Relaxed structures from a DFT study of BH2N(C(CH3)(NCH3))(CH3) adsorbed on Ru(10-11)

They can include metastable forms and reference structures, such as a clean host or a free molecule. Learned potentials proposed many of the starting structures, and made any amorphous part.

A slab (BC4H11N2Ru56), relaxed in rev-vdW-DF2 with the first 28 atoms held:
74
Lattice="9.7555 0 0 -4.8777 9.4871 0 0 0 25" pbc="T T F"
Ru 3.493 0 6
Ru 8.371 1.355 6
Ru 3.493 2.711 6
Ru -1.385 4.066 6
Ru 3.493 5.421 6
Ru -1.385 6.777 6
Ru 3.493 8.132 6
Ru 0.866 0 6.343
Ru 5.743 1.355 6.343
Ru 0.866 2.711 6.343
Ru 5.744 4.066 6.343
Ru 0.866 5.421 6.343
Ru 5.744 6.777 6.343
Ru 0.866 8.132 6.343
Ru 7.241 0 8.058
Ru 2.363 1.355 8.058
Ru 7.241 2.711 8.058
Ru 2.363 4.066 8.058
Ru -2.515 5.421 8.058
Ru 2.363 6.777 8.058
Ru -2.515 8.132 8.058
Ru 4.614 0 8.401
Ru -0.264 1.355 8.401
Ru 4.614 2.711 8.401
Ru -0.264 4.066 8.401
Ru 4.614 5.421 8.401
Ru -0.264 6.777 8.401
Ru 4.614 8.132 8.401
Ru 6.093 1.357 10.149
Ru 6.086 4.081 10.138
Ru 6.103 6.786 10.118
Ru 1.248 8.15 10.149
Ru 1.218 0.005 10.157
Ru 1.216 2.722 10.151
Ru 1.241 5.423 10.178
Ru 8.351 0.016 10.484
Ru 3.462 1.366 10.486
Ru 8.34 2.722 10.486
Ru 3.468 4.062 10.482
Ru -1.399 5.427 10.474
Ru 3.483 6.791 10.468
Ru -1.387 8.118 10.493
Ru 5.002 0.026 12.132
Ru 0.125 1.346 12.143
Ru 4.996 2.722 12.144
Ru 5.008 5.42 12.12
Ru 5.047 8.139 12.126
Ru 0.105 4.061 12.184
Ru 0.157 6.822 12.166
Ru 2.346 0.022 12.428
Ru 7.21 1.351 12.421
Ru 2.345 2.687 12.428
Ru 7.182 4.033 12.434
Ru -2.52 6.756 12.48
Ru 2.39 8.2 12.504
Ru 2.416 5.401 12.571
B -0.843 5.614 13.665
H -0.635 4.315 13.858
H -2.04 5.93 14.104
N 2.605 6.841 14.12
N 0.231 6.49 14.27
C 1.575 5.929 14.436
H 4.514 7.595 14.589
H -1.07 7.995 14.963
C 3.736 6.968 15.051
C -0.094 7.569 15.226
H 0.665 8.362 15.166
H 4.187 5.994 15.3
H 0.912 4.25 15.583
H 2.672 4.455 15.588
C 1.718 4.995 15.616
H 3.39 7.462 15.976
H -0.132 7.156 16.249
H 1.652 5.539 16.577

A slab (BC4H11N2Ru56), relaxed in rev-vdW-DF2 with the first 28 atoms held:
74
Lattice="9.7555 0 0 -4.8777 9.4871 0 0 0 25" pbc="T T F"
Ru 3.493 0 6
Ru 8.371 1.355 6
Ru 3.493 2.711 6
Ru -1.385 4.066 6
Ru 3.493 5.421 6
Ru -1.385 6.777 6
Ru 3.493 8.132 6
Ru 0.866 0 6.343
Ru 5.743 1.355 6.343
Ru 0.866 2.711 6.343
Ru 5.744 4.066 6.343
Ru 0.866 5.421 6.343
Ru 5.744 6.777 6.343
Ru 0.866 8.132 6.343
Ru 7.241 0 8.058
Ru 2.363 1.355 8.058
Ru 7.241 2.711 8.058
Ru 2.363 4.066 8.058
Ru -2.515 5.421 8.058
Ru 2.363 6.777 8.058
Ru -2.515 8.132 8.058
Ru 4.614 0 8.401
Ru -0.264 1.355 8.401
Ru 4.614 2.711 8.401
Ru -0.264 4.066 8.401
Ru 4.614 5.421 8.401
Ru -0.264 6.777 8.401
Ru 4.614 8.132 8.401
Ru 1.222 0.002 10.132
Ru 6.095 1.358 10.152
Ru 1.215 2.721 10.152
Ru 6.107 4.069 10.167
Ru 1.238 5.427 10.15
Ru 6.105 6.799 10.157
Ru 1.235 8.134 10.152
Ru -1.405 8.161 10.443
Ru 3.465 1.363 10.483
Ru 8.346 2.709 10.485
Ru 3.484 4.08 10.491
Ru -1.41 5.414 10.474
Ru 3.5 6.775 10.497
Ru 3.484 9.472 10.499
Ru 0.127 1.372 12.147
Ru 5.001 2.686 12.132
Ru 0.154 4.07 12.134
Ru 0.123 6.786 12.108
Ru 0.129 9.482 12.132
Ru 5.006 5.4 12.159
Ru 4.976 8.077 12.267
Ru 2.329 0.01 12.407
Ru 7.217 1.345 12.424
Ru 2.339 2.708 12.422
Ru 7.287 4.026 12.509
Ru 2.346 5.406 12.498
Ru -2.42 6.822 12.479
Ru 2.335 8.212 12.497
B 6.426 5.568 13.942
N 2.881 6.864 13.977
C 4.329 7.052 14.152
H 6.964 4.453 14.327
N 4.979 5.705 14.281
H -2.574 6.627 14.251
H 0.995 6.764 14.907
H 3.319 4.561 14.982
H 4.905 3.776 15.108
C 4.379 4.733 15.216
C 2.032 6.985 15.188
H 4.227 8.942 15.219
C 4.724 7.966 15.31
H -3.948 8.142 15.295
H 2.073 8.003 15.605
H 2.347 6.273 15.969
H 4.49 5.096 16.252
H 4.462 7.52 16.288

A slab (BC4H11N2Ru56), relaxed in rev-vdW-DF2 with the first 28 atoms held:
74
Lattice="9.7555 0 0 -4.8777 9.4871 0 0 0 25" pbc="T T F"
Ru 3.493 0 6
Ru 8.371 1.355 6
Ru 3.493 2.711 6
Ru -1.385 4.066 6
Ru 3.493 5.421 6
Ru -1.385 6.777 6
Ru 3.493 8.132 6
Ru 0.866 0 6.343
Ru 5.743 1.355 6.343
Ru 0.866 2.711 6.343
Ru 5.744 4.066 6.343
Ru 0.866 5.421 6.343
Ru 5.744 6.777 6.343
Ru 0.866 8.132 6.343
Ru 7.241 0 8.058
Ru 2.363 1.355 8.058
Ru 7.241 2.711 8.058
Ru 2.363 4.066 8.058
Ru -2.515 5.421 8.058
Ru 2.363 6.777 8.058
Ru -2.515 8.132 8.058
Ru 4.614 0 8.401
Ru -0.264 1.355 8.401
Ru 4.614 2.711 8.401
Ru -0.264 4.066 8.401
Ru 4.614 5.421 8.401
Ru -0.264 6.777 8.401
Ru 4.614 8.132 8.401
Ru 1.196 0.007 10.082
Ru 1.213 2.72 10.134
Ru 6.116 4.087 10.139
Ru 6.078 6.789 10.109
Ru 6.111 1.371 10.16
Ru 1.217 5.428 10.161
Ru 1.214 8.13 10.166
Ru 8.343 0.002 10.468
Ru 3.466 1.354 10.493
Ru -1.397 2.718 10.477
Ru 3.477 4.05 10.505
Ru -1.399 5.453 10.512
Ru 3.45 6.767 10.477
Ru -1.415 8.141 10.498
Ru 0.167 1.345 12.123
Ru 0.156 4.052 12.149
Ru 5.04 5.443 12.139
Ru 5.016 8.139 12.117
Ru 5.027 0.026 12.155
Ru 5.046 2.734 12.196
Ru 0.097 6.828 12.252
Ru 7.321 1.355 12.434
Ru 7.265 4.069 12.426
Ru 2.348 5.444 12.432
Ru 2.401 8.125 12.437
Ru 2.376 2.698 12.518
Ru -2.545 6.758 12.515
Ru -2.539 9.443 12.499
B 3.958 1.514 13.627
H 4.974 2.458 13.903
N -1.114 7.309 13.954
N 4.436 0.2 14.234
H 2.864 2.12 14.166
C -1.543 8.69 14.227
H -0.628 5.433 14.772
H 6.201 0.916 15.128
C -0.955 6.419 15.127
H 1.096 8.637 15.244
C 5.459 0.122 15.293
H -3.304 8.146 15.376
C -2.455 8.839 15.443
H 2.018 0.373 15.484
H -1.901 6.3 15.679
H -0.188 6.817 15.814
H 4.999 0.257 16.286
H -1.916 8.648 16.389

A slab (BC4H11N2Ru56), relaxed in rev-vdW-DF2 with the first 28 atoms held:
74
Lattice="9.7555 0 0 -4.8777 9.4871 0 0 0 25" pbc="T T F"
Ru 3.493 0 6
Ru 8.371 1.355 6
Ru 3.493 2.711 6
Ru -1.385 4.066 6
Ru 3.493 5.421 6
Ru -1.385 6.777 6
Ru 3.493 8.132 6
Ru 0.866 0 6.343
Ru 5.743 1.355 6.343
Ru 0.866 2.711 6.343
Ru 5.744 4.066 6.343
Ru 0.866 5.421 6.343
Ru 5.744 6.777 6.343
Ru 0.866 8.132 6.343
Ru 7.241 0 8.058
Ru 2.363 1.355 8.058
Ru 7.241 2.711 8.058
Ru 2.363 4.066 8.058
Ru -2.515 5.421 8.058
Ru 2.363 6.777 8.058
Ru -2.515 8.132 8.058
Ru 4.614 0 8.401
Ru -0.264 1.355 8.401
Ru 4.614 2.711 8.401
Ru -0.264 4.066 8.401
Ru 4.614 5.421 8.401
Ru -0.264 6.777 8.401
Ru 4.614 8.132 8.401
Ru 6.097 1.364 10.131
Ru 1.222 8.139 10.13
Ru 1.238 0.02 10.154
Ru 1.215 2.699 10.164
Ru 6.097 4.072 10.155
Ru 1.209 5.431 10.159
Ru 6.117 6.769 10.159
Ru 8.373 0.005 10.481
Ru 3.491 1.38 10.46
Ru 8.364 2.701 10.518
Ru 3.462 4.07 10.491
Ru -1.399 5.413 10.488
Ru 3.478 6.783 10.488
Ru -1.391 8.131 10.479
Ru 5.008 0.014 12.125
Ru 4.991 2.731 12.147
Ru 5.01 5.409 12.141
Ru 0.134 6.778 12.143
Ru 5.005 8.101 12.111
Ru 0.131 4.085 12.16
Ru 0.15 1.289 12.258
Ru 2.359 2.717 12.424
Ru 7.217 4.104 12.431
Ru 2.348 5.418 12.424
Ru -2.432 9.485 12.448
Ru 7.221 1.431 12.461
Ru -2.495 6.814 12.518
Ru 2.368 8.139 12.475
B 8.268 0.127 13.786
N -2.875 8.29 14.069
H 7.533 1.157 14.23
C 5.432 8.311 14.182
H 2.669 8.521 14.179
N -0.073 0.19 14.286
H -0.983 8.228 14.972
H 5.373 6.357 15.087
H 3.821 7.21 15.163
C 4.906 7.343 15.233
C -2.036 8.212 15.281
C 0.303 1.051 15.425
H 1.368 1.315 15.36
H -0.286 1.976 15.375
H -2.227 7.278 15.834
H -2.223 9.067 15.952
H 5.15 7.691 16.254
H 0.1 0.539 16.382
